Relaxed structures from a DFT study of these cases:
- SnCl4 adsorbed on amorphous Al2O3 with 7.2 OH per nm²
- the reaction O-H* + SnCl4 → O-SnCl3* + HCl on amorphous Al2O3 with 7.2 OH per nm²
- the reaction SnCl4 → SnCl3* + Cl* on amorphous Al2O3 with 7.2 OH per nm²

They can include metastable forms and reference structures, such as a clean host or a free molecule. Learned potentials proposed many of the starting structures, and made any amorphous part.

A slab (Al36Cl4H14O61Sn), relaxed in r2SCAN+rVV10 with the first 52 atoms held:
116
Lattice="10.3634 0 0 -0.0736 10.699 0 0 0 30" pbc="T T F"
H 0.559 4.656 6
H 9.607 0.713 6.198
H 5.632 10.403 6.731
O 0.467 5.129 6.828
O 9.748 10.666 6.761
H 9.216 6.821 7.071
O 5.081 10.394 7.52
H 5.85 3.325 7.611
H 1.074 0.032 7.696
O 8.667 6.339 7.703
O 9.895 2.857 7.856
O 7.309 9.059 7.923
O 7.394 1.112 8.008
O 5.21 2.731 8.013
O 2.407 3.369 8.13
Al 9.449 4.684 8.081
Al 1.776 5.05 8.104
O 2.843 6.349 8.106
Al 8.641 10.293 8.097
O 1.708 0.529 8.281
Al 1.059 2.227 8.485
Al 5.694 1.061 8.626
O 7.882 4.029 8.639
O 9.609 8.793 8.656
Al 8.473 2.212 8.85
Al 5.698 9.097 8.78
Al 8.071 7.672 8.858
O 3.776 9.044 9.201
Al 3.864 3.176 9.336
O 0.419 4.942 9.326
O 9.387 0.712 9.424
Al 3.141 7.388 9.432
O 4.031 1.361 9.509
O 6.329 7.542 9.528
Al 2.936 10.63 9.5
O 5.972 10.427 9.972
Al 6.879 4.149 10.114
O 0.801 2.328 10.245
O 5.134 4.168 10.174
Al 10.305 8.272 10.16
O 1.593 7.613 10.329
O 9.011 7.104 10.36
O 7.605 2.534 10.503
O 2.728 4.054 10.619
Al 0.226 0.58 10.739
O 4.096 6.629 10.674
Al 0.954 4.024 10.782
O 1.936 10.629 10.955
O 7.274 5.504 11.122
Al 5.875 6.843 11.183
O 9.971 9.604 11.252
Al 4.009 4.947 11.604
Al 5.882 10.12 11.64
Al 8.89 5.936 11.7
O 10.054 4.552 11.944
Al 8.016 1.809 12.09
Al 1.995 7.271 12.081
O 9.737 1.305 12.217
O 6.373 8.456 12.201
O 4.388 10.551 12.499
O 6.885 0.546 12.58
O 2.475 5.646 12.575
O 5.24 5.969 12.613
O 0.282 7.434 12.668
Al 2.555 10.393 12.681
O 4.486 3.599 12.815
Al 10.106 9.137 12.9
O 2.756 8.529 13.059
O 7.623 3.106 13.191
O 2.301 1.446 13.271
O 8.615 5.935 13.504
O 0.9 10.229 13.529
Al 0.405 1.213 13.728
Al 3.511 2.534 13.813
Al 6.014 3.348 13.797
Al 9.679 4.36 13.8
Al 7.083 8.531 13.881
Al 5.372 0.227 14.042
O 8.832 8.618 13.963
O 0.198 2.894 14.343
Al 2.251 5.401 14.319
Al 5.147 6.155 14.315
O 5.081 1.908 14.49
O 0.541 5.512 14.521
Al 9.965 7.051 14.46
H 1.564 3.332 14.729
O 2.539 3.697 14.788
O 6.498 7.164 14.798
O 6.654 10.018 14.809
O 6.05 4.732 14.914
O 3.51 6.545 14.864
Al 2.878 8.331 14.935
O 3.935 9.958 14.899
O 9.44 0.854 14.979
Al 7.645 5.654 15.093
O 1.015 8.029 15.177
O 8.634 4.168 15.351
Al 9.232 2.529 15.711
Al 8.054 10.658 15.731
O 8.864 6.755 15.941
H 3.937 10.053 15.87
H 0.921 8.248 16.115
O 7.725 1.61 16.423
H 8.583 7.599 16.356
Cl 1.909 0.919 16.565
O 3.065 8.547 16.685
O 8.445 9.389 16.841
H 6.988 1.931 16.949
O 10.224 2.975 17.197
H 3.129 7.783 17.257
H 9.951 3.886 17.392
Cl 1.716 5.293 17.662
H 8.913 9.576 17.655
Sn 1.916 2.926 17.819
Cl 4.293 3.036 17.781
Cl 1.433 2.366 20.007

A slab (Al36Cl4H14O61Sn), relaxed in r2SCAN+rVV10 with the first 52 atoms held:
116
Lattice="10.3634 0 0 -0.0736 10.699 0 0 0 30" pbc="T T F"
H 0.559 4.656 6
H 9.607 0.713 6.198
H 5.632 10.403 6.731
O 0.467 5.129 6.828
O 9.748 10.666 6.761
H 9.216 6.821 7.071
O 5.081 10.394 7.52
H 5.85 3.325 7.611
H 1.074 0.032 7.696
O 8.667 6.339 7.703
O 9.895 2.857 7.856
O 7.309 9.059 7.923
O 7.394 1.112 8.008
O 5.21 2.731 8.013
O 2.407 3.369 8.13
Al 9.449 4.684 8.081
Al 1.776 5.05 8.104
O 2.843 6.349 8.106
Al 8.641 10.293 8.097
O 1.708 0.529 8.281
Al 1.059 2.227 8.485
Al 5.694 1.061 8.626
O 7.882 4.029 8.639
O 9.609 8.793 8.656
Al 8.473 2.212 8.85
Al 5.698 9.097 8.78
Al 8.071 7.672 8.858
O 3.776 9.044 9.201
Al 3.864 3.176 9.336
O 0.419 4.942 9.326
O 9.387 0.712 9.424
Al 3.141 7.388 9.432
O 4.031 1.361 9.509
O 6.329 7.542 9.528
Al 2.936 10.63 9.5
O 5.972 10.427 9.972
Al 6.879 4.149 10.114
O 0.801 2.328 10.245
O 5.134 4.168 10.174
Al 10.305 8.272 10.16
O 1.593 7.613 10.329
O 9.011 7.104 10.36
O 7.605 2.534 10.503
O 2.728 4.054 10.619
Al 0.226 0.58 10.739
O 4.096 6.629 10.674
Al 0.954 4.024 10.782
O 1.936 10.629 10.955
O 7.274 5.504 11.122
Al 5.875 6.843 11.183
O 9.971 9.604 11.252
Al 4.009 4.947 11.604
Al 5.891 10.117 11.638
Al 8.886 5.947 11.69
O 10.031 4.549 11.923
Al 8.024 1.81 12.085
Al 2.005 7.246 12.087
O 9.748 1.307 12.228
O 6.387 8.46 12.207
O 4.402 10.554 12.49
O 6.896 0.548 12.574
O 2.478 5.622 12.606
O 5.248 5.967 12.607
O 0.281 7.414 12.655
Al 2.577 10.395 12.672
O 4.462 3.6 12.837
Al 10.124 9.116 12.893
O 2.758 8.528 13.04
O 7.637 3.12 13.177
O 2.314 1.453 13.283
O 8.602 5.945 13.494
O 0.915 10.211 13.526
Al 0.445 1.182 13.717
Al 6.01 3.354 13.781
Al 9.627 4.378 13.752
Al 3.494 2.563 13.904
Al 7.099 8.544 13.89
Al 5.4 0.235 14.031
O 8.851 8.619 13.966
O 0.262 2.924 14.254
Al 5.153 6.162 14.308
Al 2.266 5.362 14.381
O 5.106 1.908 14.486
O 0.529 5.48 14.491
Al 9.982 7.035 14.455
H 1.157 3.26 14.604
O 3.524 6.563 14.85
O 6.504 7.176 14.8
O 6.705 10.05 14.812
O 2.595 3.705 14.949
O 6.071 4.743 14.891
Al 2.896 8.324 14.918
O 4.011 9.91 14.877
O 9.475 0.933 14.987
Al 7.642 5.663 15.089
O 1.027 8.009 15.158
O 8.639 4.153 15.318
Al 8.107 10.677 15.732
Al 9.225 2.557 15.787
O 8.877 6.737 15.936
H 4.013 9.986 15.851
H 0.93 8.258 16.088
Cl 2.076 0.959 16.43
H 8.615 7.583 16.357
O 7.791 1.605 16.517
O 3.055 8.586 16.666
O 8.548 9.398 16.811
H 7.006 1.922 16.978
O 0.063 3.083 17.037
H 10.163 3.975 17.313
H 3.094 7.832 17.255
Sn 2.229 3.136 17.369
Cl 4.61 3.231 17.475
Cl 1.865 5.497 17.466
H 8.955 9.586 17.657
Cl 1.851 2.626 19.618

A slab (Al36Cl4H14O61Sn), relaxed in r2SCAN+rVV10 with the first 52 atoms held:
116
Lattice="10.3634 0 0 -0.0736 10.699 0 0 0 30" pbc="T T F"
H 0.559 4.656 6
H 9.607 0.713 6.198
H 5.632 10.403 6.731
O 0.467 5.129 6.828
O 9.748 10.666 6.761
H 9.216 6.821 7.071
O 5.081 10.394 7.52
H 5.85 3.325 7.611
H 1.074 0.032 7.696
O 8.667 6.339 7.703
O 9.895 2.857 7.856
O 7.309 9.059 7.923
O 7.394 1.112 8.008
O 5.21 2.731 8.013
O 2.407 3.369 8.13
Al 9.449 4.684 8.081
Al 1.776 5.05 8.104
O 2.843 6.349 8.106
Al 8.641 10.293 8.097
O 1.708 0.529 8.281
Al 1.059 2.227 8.485
Al 5.694 1.061 8.626
O 7.882 4.029 8.639
O 9.609 8.793 8.656
Al 8.473 2.212 8.85
Al 5.698 9.097 8.78
Al 8.071 7.672 8.858
O 3.776 9.044 9.201
Al 3.864 3.176 9.336
O 0.419 4.942 9.326
O 9.387 0.712 9.424
Al 3.141 7.388 9.432
O 4.031 1.361 9.509
O 6.329 7.542 9.528
Al 2.936 10.63 9.5
O 5.972 10.427 9.972
Al 6.879 4.149 10.114
O 0.801 2.328 10.245
O 5.134 4.168 10.174
Al 10.305 8.272 10.16
O 1.593 7.613 10.329
O 9.011 7.104 10.36
O 7.605 2.534 10.503
O 2.728 4.054 10.619
Al 0.226 0.58 10.739
O 4.096 6.629 10.674
Al 0.954 4.024 10.782
O 1.936 10.629 10.955
O 7.274 5.504 11.122
Al 5.875 6.843 11.183
O 9.971 9.604 11.252
Al 4.009 4.947 11.604
Al 5.885 10.118 11.637
Al 8.887 5.946 11.691
O 10.029 4.541 11.924
Al 8.021 1.809 12.085
Al 2.006 7.246 12.085
O 9.748 1.314 12.228
O 6.381 8.462 12.211
O 4.398 10.569 12.489
O 6.89 0.548 12.575
O 2.482 5.624 12.61
O 5.25 5.963 12.604
O 0.282 7.411 12.646
Al 2.575 10.401 12.668
O 4.452 3.599 12.849
Al 10.129 9.113 12.892
O 2.757 8.534 13.031
O 7.634 3.122 13.171
O 2.306 1.462 13.288
O 8.6 5.941 13.492
O 0.915 10.215 13.526
Al 0.435 1.182 13.72
Al 6.01 3.359 13.78
Al 9.622 4.373 13.753
Al 3.498 2.553 13.922
Al 7.104 8.546 13.893
Al 5.416 0.237 14.026
O 8.855 8.614 13.959
O 0.264 2.92 14.292
Al 5.162 6.165 14.306
Al 2.266 5.38 14.388
Al 9.981 7.03 14.448
O 5.116 1.908 14.495
O 0.529 5.474 14.472
H 1.158 3.266 14.613
O 3.535 6.57 14.844
O 6.51 7.178 14.802
O 6.72 10.055 14.815
O 6.076 4.745 14.889
Al 2.903 8.326 14.908
O 4.058 9.87 14.869
O 9.466 0.935 14.981
O 2.608 3.719 14.974
Al 7.65 5.66 15.097
O 1.034 7.999 15.141
O 8.641 4.146 15.313
Al 8.112 10.681 15.743
Al 9.229 2.564 15.805
H 4.079 9.927 15.845
O 8.883 6.74 15.929
H 0.95 8.226 16.079
Cl 2.348 1.006 16.435
H 8.621 7.585 16.353
O 7.798 1.607 16.545
O 3.039 8.592 16.66
O 8.55 9.399 16.815
H 6.994 1.933 16.963
O 0.098 2.883 17.058
H 3.095 7.835 17.244
Sn 2.295 3.228 17.273
Cl 1.811 5.547 17.382
Cl 4.66 3.424 17.529
H 8.984 9.569 17.652
H 10.232 2.814 17.995
Cl 1.798 2.726 19.537

A slab (Al36Cl4H14O61Sn), relaxed in r2SCAN+rVV10 with the first 52 atoms held:
116
Lattice="10.3634 0 0 -0.0736 10.699 0 0 0 30" pbc="T T F"
H 0.559 4.656 6
H 9.607 0.713 6.198
H 5.632 10.403 6.731
O 0.467 5.129 6.828
O 9.748 10.666 6.761
H 9.216 6.821 7.071
O 5.081 10.394 7.52
H 5.85 3.325 7.611
H 1.074 0.032 7.696
O 8.667 6.339 7.703
O 9.895 2.857 7.856
O 7.309 9.059 7.923
O 7.394 1.112 8.008
O 5.21 2.731 8.013
O 2.407 3.369 8.13
Al 9.449 4.684 8.081
Al 1.776 5.05 8.104
O 2.843 6.349 8.106
Al 8.641 10.293 8.097
O 1.708 0.529 8.281
Al 1.059 2.227 8.485
Al 5.694 1.061 8.626
O 7.882 4.029 8.639
O 9.609 8.793 8.656
Al 8.473 2.212 8.85
Al 5.698 9.097 8.78
Al 8.071 7.672 8.858
O 3.776 9.044 9.201
Al 3.864 3.176 9.336
O 0.419 4.942 9.326
O 9.387 0.712 9.424
Al 3.141 7.388 9.432
O 4.031 1.361 9.509
O 6.329 7.542 9.528
Al 2.936 10.63 9.5
O 5.972 10.427 9.972
Al 6.879 4.149 10.114
O 0.801 2.328 10.245
O 5.134 4.168 10.174
Al 10.305 8.272 10.16
O 1.593 7.613 10.329
O 9.011 7.104 10.36
O 7.605 2.534 10.503
O 2.728 4.054 10.619
Al 0.226 0.58 10.739
O 4.096 6.629 10.674
Al 0.954 4.024 10.782
O 1.936 10.629 10.955
O 7.274 5.504 11.122
Al 5.875 6.843 11.183
O 9.971 9.604 11.252
Al 4.009 4.947 11.604
Al 5.901 10.125 11.645
Al 8.884 5.929 11.701
O 10.064 4.557 11.967
Al 8.028 1.816 12.095
Al 1.985 7.28 12.094
O 9.77 1.363 12.182
O 6.382 8.44 12.184
O 4.39 10.52 12.493
O 6.94 0.517 12.578
O 2.456 5.65 12.552
O 5.237 5.972 12.619
O 0.273 7.46 12.713
Al 2.539 10.39 12.703
O 4.485 3.585 12.784
Al 10.067 9.151 12.898
O 2.723 8.533 13.091
O 7.597 3.115 13.182
O 2.285 1.443 13.266
O 8.629 5.955 13.517
O 0.85 10.237 13.542
Al 0.408 1.237 13.705
Al 3.465 2.578 13.82
Al 5.984 3.323 13.785
Al 9.718 4.395 13.823
Al 7.053 8.489 13.861
O 8.806 8.662 14.005
Al 5.265 0.207 14.068
Al 2.274 5.35 14.295
Al 5.123 6.13 14.325
O 0.291 2.926 14.417
O 5.036 1.898 14.472
Al 9.986 7.064 14.488
O 0.564 5.536 14.552
O 9.226 1.024 14.704
H 1.293 3.265 14.714
O 2.575 3.72 14.785
O 3.488 6.539 14.848
O 6.492 7.133 14.8
O 6.547 9.947 14.795
O 6.042 4.708 14.911
O 3.79 10.035 14.888
Al 2.865 8.324 14.976
Al 7.625 5.634 15.074
O 8.654 4.171 15.332
O 0.995 8.049 15.304
Al 8.027 0.049 15.498
Al 9.037 2.516 15.729
O 8.863 6.718 15.945
H 3.716 10.181 15.851
H 9.743 9.525 16.116
O 7.463 1.59 16.253
H 0.952 8.088 16.277
Cl 1.571 0.554 16.496
H 8.608 7.441 16.528
O 8.999 9.866 16.638
O 3.289 8.514 16.667
H 7.147 1.644 17.164
O 9.741 2.285 17.349
H 3.034 7.955 17.398
H 0.095 2.84 17.675
Sn 10.225 0.288 18.234
Cl 0.475 8.741 18.716
Cl 8.068 0.359 19.216
Cl 1.062 1.462 19.871

A slab (Al36Cl4H14O61Sn), relaxed in r2SCAN+rVV10 with the first 52 atoms held:
116
Lattice="10.3634 0 0 -0.0736 10.699 0 0 0 30" pbc="T T F"
H 0.559 4.656 6
H 9.607 0.713 6.198
H 5.632 10.403 6.731
O 0.467 5.129 6.828
O 9.748 10.666 6.761
H 9.216 6.821 7.071
O 5.081 10.394 7.52
H 5.85 3.325 7.611
H 1.074 0.032 7.696
O 8.667 6.339 7.703
O 9.895 2.857 7.856
O 7.309 9.059 7.923
O 7.394 1.112 8.008
O 5.21 2.731 8.013
O 2.407 3.369 8.13
Al 9.449 4.684 8.081
Al 1.776 5.05 8.104
O 2.843 6.349 8.106
Al 8.641 10.293 8.097
O 1.708 0.529 8.281
Al 1.059 2.227 8.485
Al 5.694 1.061 8.626
O 7.882 4.029 8.639
O 9.609 8.793 8.656
Al 8.473 2.212 8.85
Al 5.698 9.097 8.78
Al 8.071 7.672 8.858
O 3.776 9.044 9.201
Al 3.864 3.176 9.336
O 0.419 4.942 9.326
O 9.387 0.712 9.424
Al 3.141 7.388 9.432
O 4.031 1.361 9.509
O 6.329 7.542 9.528
Al 2.936 10.63 9.5
O 5.972 10.427 9.972
Al 6.879 4.149 10.114
O 0.801 2.328 10.245
O 5.134 4.168 10.174
Al 10.305 8.272 10.16
O 1.593 7.613 10.329
O 9.011 7.104 10.36
O 7.605 2.534 10.503
O 2.728 4.054 10.619
Al 0.226 0.58 10.739
O 4.096 6.629 10.674
Al 0.954 4.024 10.782
O 1.936 10.629 10.955
O 7.274 5.504 11.122
Al 5.875 6.843 11.183
O 9.971 9.604 11.252
Al 4.009 4.947 11.604
Al 5.883 10.111 11.641
Al 8.886 5.94 11.712
O 10.049 4.545 11.938
Al 8.014 1.802 12.082
Al 2 7.268 12.079
O 9.734 1.301 12.223
O 6.373 8.446 12.208
O 4.387 10.547 12.497
O 6.882 0.546 12.574
O 2.49 5.648 12.579
O 5.237 5.975 12.618
O 0.28 7.429 12.648
Al 2.554 10.387 12.684
O 4.506 3.579 12.775
Al 10.105 9.13 12.899
O 2.75 8.53 13.06
O 7.635 3.088 13.195
O 2.303 1.432 13.312
O 8.611 5.941 13.516
O 0.895 10.228 13.528
Al 0.397 1.212 13.731
Al 3.525 2.538 13.779
Al 6.021 3.342 13.777
Al 9.688 4.346 13.79
Al 7.086 8.499 13.89
Al 5.377 0.225 14.038
O 8.835 8.609 13.969
Al 2.265 5.405 14.326
Al 5.156 6.155 14.323
O 0.19 2.872 14.379
Al 9.966 7.025 14.42
O 5.08 1.909 14.486
O 0.553 5.498 14.481
O 2.606 3.709 14.779
O 6.516 7.144 14.839
O 6.653 9.998 14.788
H 1.663 3.345 14.859
O 6.03 4.711 14.895
O 3.517 6.564 14.875
Al 2.857 8.342 14.939
O 3.924 9.982 14.902
O 9.494 0.817 15.045
Al 7.624 5.624 15.201
O 1.005 8.012 15.154
O 8.662 4.17 15.313
Al 9.189 2.522 15.702
Al 8.062 10.612 15.72
H 3.935 10.032 15.877
O 8.951 6.718 15.96
H 0.866 8.234 16.085
O 7.664 1.574 16.338
H 8.673 7.565 16.387
O 3.023 8.64 16.679
O 8.437 9.317 16.795
H 6.969 1.917 16.902
O 9.911 3.042 17.282
H 2.907 7.942 17.324
Cl 1.559 5.392 17.453
H 8.681 9.35 17.719
Cl 7.296 4.962 17.802
H 10.121 2.466 18.026
Sn 9.688 5.033 18.157
Cl 9.562 7.221 19.092
Cl 9.886 3.861 20.182

A slab (Al36Cl4H14O61Sn), relaxed in r2SCAN+rVV10 with the first 52 atoms held:
116
Lattice="10.3634 0 0 -0.0736 10.699 0 0 0 30" pbc="T T F"
H 0.559 4.656 6
H 9.607 0.713 6.198
H 5.632 10.403 6.731
O 0.467 5.129 6.828
O 9.748 10.666 6.761
H 9.216 6.821 7.071
O 5.081 10.394 7.52
H 5.85 3.325 7.611
H 1.074 0.032 7.696
O 8.667 6.339 7.703
O 9.895 2.857 7.856
O 7.309 9.059 7.923
O 7.394 1.112 8.008
O 5.21 2.731 8.013
O 2.407 3.369 8.13
Al 9.449 4.684 8.081
Al 1.776 5.05 8.104
O 2.843 6.349 8.106
Al 8.641 10.293 8.097
O 1.708 0.529 8.281
Al 1.059 2.227 8.485
Al 5.694 1.061 8.626
O 7.882 4.029 8.639
O 9.609 8.793 8.656
Al 8.473 2.212 8.85
Al 5.698 9.097 8.78
Al 8.071 7.672 8.858
O 3.776 9.044 9.201
Al 3.864 3.176 9.336
O 0.419 4.942 9.326
O 9.387 0.712 9.424
Al 3.141 7.388 9.432
O 4.031 1.361 9.509
O 6.329 7.542 9.528
Al 2.936 10.63 9.5
O 5.972 10.427 9.972
Al 6.879 4.149 10.114
O 0.801 2.328 10.245
O 5.134 4.168 10.174
Al 10.305 8.272 10.16
O 1.593 7.613 10.329
O 9.011 7.104 10.36
O 7.605 2.534 10.503
O 2.728 4.054 10.619
Al 0.226 0.58 10.739
O 4.096 6.629 10.674
Al 0.954 4.024 10.782
O 1.936 10.629 10.955
O 7.274 5.504 11.122
Al 5.875 6.843 11.183
O 9.971 9.604 11.252
Al 4.009 4.947 11.604
Al 8.882 5.937 11.695
Al 5.906 10.129 11.65
O 10.047 4.54 11.943
Al 8.036 1.81 12.076
Al 1.999 7.285 12.092
O 9.767 1.34 12.213
O 6.366 8.425 12.18
O 4.411 10.545 12.521
O 6.953 0.527 12.561
O 2.475 5.657 12.559
O 5.236 5.968 12.625
O 4.516 3.549 12.748
O 0.285 7.481 12.705
Al 2.565 10.408 12.703
Al 10.112 9.154 12.902
O 2.74 8.555 13.069
O 7.673 3.103 13.193
O 2.312 1.445 13.316
O 8.665 6.045 13.468
O 0.869 10.259 13.569
Al 0.411 1.246 13.709
Al 6.031 3.361 13.729
Al 3.516 2.583 13.843
Al 9.625 4.419 13.788
Al 7.002 8.408 13.859
O 8.754 8.877 13.999
Al 5.332 0.201 14.095
Al 2.293 5.338 14.305
Al 5.146 6.101 14.341
O 0.256 2.912 14.413
O 5.123 1.912 14.496
O 0.579 5.474 14.517
Al 10.007 6.974 14.462
H 1.206 3.264 14.694
O 2.619 3.718 14.791
O 6.597 9.928 14.772
O 9.304 0.948 14.921
O 6.022 4.669 14.901
O 3.5 6.559 14.861
O 6.474 7.113 14.885
O 3.845 10.023 14.924
Al 2.85 8.32 14.951
O 0.982 8.045 15.175
O 8.659 4.202 15.293
Al 8.312 10.199 15.281
Al 7.549 5.603 15.54
Al 8.957 2.533 15.729
O 8.923 6.806 15.902
H 3.839 10.058 15.903
H 6.437 2.113 16.12
H 0.833 8.309 16.095
O 7.338 1.968 16.447
H 8.751 7.625 16.423
O 3.023 8.61 16.687
O 8.742 9.341 16.7
H 3.164 7.921 17.334
O 9.449 2.587 17.46
H 8.575 9.714 17.577
Cl 7.08 5.167 17.713
H 10.119 3.149 17.859
Sn 7.539 2.548 18.508
Cl 5.2 2.494 18.698
Cl 7.93 0.324 19.227
Cl 8.47 3.618 20.354

A slab (Al36H14O61), relaxed in r2SCAN+rVV10 with the first 52 atoms held:
111
Lattice="10.3634 0 0 -0.0736 10.699 0 0 0 30" pbc="T T F"
H 0.559 4.656 6
H 9.607 0.713 6.198
H 5.632 10.403 6.731
O 0.467 5.129 6.828
O 9.748 10.666 6.761
H 9.216 6.821 7.071
O 5.081 10.394 7.52
H 5.85 3.325 7.611
H 1.074 0.032 7.696
O 8.667 6.339 7.703
O 9.895 2.857 7.856
O 7.309 9.059 7.923
O 7.394 1.112 8.008
O 5.21 2.731 8.013
O 2.407 3.369 8.13
Al 9.449 4.684 8.081
Al 1.776 5.05 8.104
O 2.843 6.349 8.106
Al 8.641 10.293 8.097
O 1.708 0.529 8.281
Al 1.059 2.227 8.485
Al 5.694 1.061 8.626
O 7.882 4.029 8.639
O 9.609 8.793 8.656
Al 8.473 2.212 8.85
Al 5.698 9.097 8.78
Al 8.071 7.672 8.858
O 3.776 9.044 9.201
Al 3.864 3.176 9.336
O 0.419 4.942 9.326
O 9.387 0.712 9.424
Al 3.141 7.388 9.432
O 4.031 1.361 9.509
O 6.329 7.542 9.528
Al 2.936 10.63 9.5
O 5.972 10.427 9.972
Al 6.879 4.149 10.114
O 0.801 2.328 10.245
O 5.134 4.168 10.174
Al 10.305 8.272 10.16
O 1.593 7.613 10.329
O 9.011 7.104 10.36
O 7.605 2.534 10.503
O 2.728 4.054 10.619
Al 0.226 0.58 10.739
O 4.096 6.629 10.674
Al 0.954 4.024 10.782
O 1.936 10.629 10.955
O 7.274 5.504 11.122
Al 5.875 6.843 11.183
O 9.971 9.604 11.252
Al 4.009 4.947 11.604
Al 5.879 10.12 11.64
Al 8.893 5.927 11.705
O 10.069 4.555 11.956
Al 8.005 1.817 12.092
Al 1.992 7.277 12.081
O 9.726 1.311 12.205
O 6.368 8.453 12.196
O 4.381 10.548 12.499
O 6.871 0.554 12.583
O 2.482 5.653 12.57
O 5.237 5.973 12.619
O 0.284 7.437 12.672
Al 2.548 10.401 12.684
O 4.49 3.602 12.81
Al 10.1 9.14 12.902
O 2.751 8.533 13.066
O 7.599 3.121 13.169
O 2.304 1.441 13.304
O 8.629 5.93 13.513
O 0.893 10.241 13.522
Al 0.376 1.227 13.718
Al 3.507 2.551 13.802
Al 6.012 3.348 13.806
Al 9.709 4.349 13.833
Al 7.075 8.517 13.875
Al 5.365 0.237 14.035
O 8.823 8.618 13.959
Al 2.262 5.398 14.303
Al 5.148 6.156 14.322
O 0.223 2.889 14.356
O 5.064 1.915 14.501
O 0.563 5.527 14.548
Al 9.959 7.05 14.457
O 2.592 3.719 14.813
O 6.502 7.155 14.804
O 6.626 9.998 14.793
H 1.638 3.345 14.874
O 6.04 4.728 14.933
O 3.505 6.556 14.884
Al 2.856 8.347 14.932
O 3.898 9.994 14.907
O 9.441 0.836 14.962
Al 7.661 5.628 15.103
O 0.998 8.052 15.176
O 8.651 4.151 15.35
Al 8.037 10.663 15.689
Al 9.278 2.525 15.791
O 8.863 6.76 15.941
H 3.928 10.05 15.879
H 0.869 8.316 16.095
O 7.65 1.598 16.334
H 8.564 7.602 16.342
O 3.03 8.603 16.692
O 8.405 9.402 16.829
H 7.004 1.889 16.977
O 10.233 2.638 17.222
H 3.101 7.849 17.276
H 0.114 1.88 17.747
H 8.836 9.595 17.661

A slab (Al36Cl4H14O61Sn), relaxed in r2SCAN+rVV10 with the first 52 atoms held:
116
Lattice="10.3634 0 0 -0.0736 10.699 0 0 0 30" pbc="T T F"
H 0.559 4.656 6
H 9.607 0.713 6.198
H 5.632 10.403 6.731
O 0.467 5.129 6.828
O 9.748 10.666 6.761
H 9.216 6.821 7.071
O 5.081 10.394 7.52
H 5.85 3.325 7.611
H 1.074 0.032 7.696
O 8.667 6.339 7.703
O 9.895 2.857 7.856
O 7.309 9.059 7.923
O 7.394 1.112 8.008
O 5.21 2.731 8.013
O 2.407 3.369 8.13
Al 9.449 4.684 8.081
Al 1.776 5.05 8.104
O 2.843 6.349 8.106
Al 8.641 10.293 8.097
O 1.708 0.529 8.281
Al 1.059 2.227 8.485
Al 5.694 1.061 8.626
O 7.882 4.029 8.639
O 9.609 8.793 8.656
Al 8.473 2.212 8.85
Al 5.698 9.097 8.78
Al 8.071 7.672 8.858
O 3.776 9.044 9.201
Al 3.864 3.176 9.336
O 0.419 4.942 9.326
O 9.387 0.712 9.424
Al 3.141 7.388 9.432
O 4.031 1.361 9.509
O 6.329 7.542 9.528
Al 2.936 10.63 9.5
O 5.972 10.427 9.972
Al 6.879 4.149 10.114
O 0.801 2.328 10.245
O 5.134 4.168 10.174
Al 10.305 8.272 10.16
O 1.593 7.613 10.329
O 9.011 7.104 10.36
O 7.605 2.534 10.503
O 2.728 4.054 10.619
Al 0.226 0.58 10.739
O 4.096 6.629 10.674
Al 0.954 4.024 10.782
O 1.936 10.629 10.955
O 7.274 5.504 11.122
Al 5.875 6.843 11.183
O 9.971 9.604 11.252
Al 4.009 4.947 11.604
Al 5.879 10.132 11.645
Al 8.913 5.943 11.683
O 9.989 4.499 11.884
Al 8.03 1.797 12.061
Al 2.024 7.26 12.081
O 9.719 1.291 12.191
O 6.363 8.467 12.216
O 4.391 10.597 12.492
O 6.865 0.598 12.576
O 2.424 5.61 12.632
O 5.219 5.966 12.613
O 4.531 3.539 12.715
O 0.317 7.392 12.668
Al 2.563 10.422 12.677
Al 10.154 9.12 12.912
O 2.76 8.558 13.022
O 7.698 3.151 13.206
O 2.286 1.503 13.312
O 8.712 5.91 13.478
O 0.913 10.278 13.487
Al 0.398 1.27 13.698
Al 9.234 4.183 13.655
Al 3.559 2.541 13.778
Al 6.014 3.37 13.754
Al 7.096 8.495 13.901
O 8.847 8.573 13.934
Al 5.406 0.237 14.044
O 10.329 2.934 14.214
Al 5.161 6.176 14.323
Al 2.29 5.419 14.396
Al 9.919 7.002 14.4
O 5.129 1.927 14.476
O 3.52 6.634 14.837
O 6.518 7.15 14.832
O 6.706 10.026 14.791
O 2.907 3.806 14.86
O 6.003 4.699 14.87
Al 2.844 8.384 14.907
O 3.941 10.031 14.867
O 9.539 0.788 15.018
O 0.628 5.54 14.978
O 0.971 8.09 15.077
O 8.635 4.234 15.544
Al 9.29 2.493 15.695
Al 7.38 5.624 15.701
Al 8.125 10.607 15.742
H 2.815 3.722 15.84
H 3.926 10.034 15.849
O 8.919 6.712 15.989
H 0.84 8.248 16.033
O 7.828 1.581 16.446
H 8.718 7.565 16.466
O 3.04 8.73 16.621
O 8.462 9.298 16.815
O 0.2 2.947 16.855
H 7.163 1.929 17.044
Sn 0.07 5.177 16.99
H 2.858 8.097 17.317
Cl 2.428 4.79 17.559
Cl 6.449 5.764 17.63
H 9.02 9.364 17.592
H 0.185 2.693 17.785
Cl 0.499 7.359 18.068
Cl 9.277 4.532 18.943
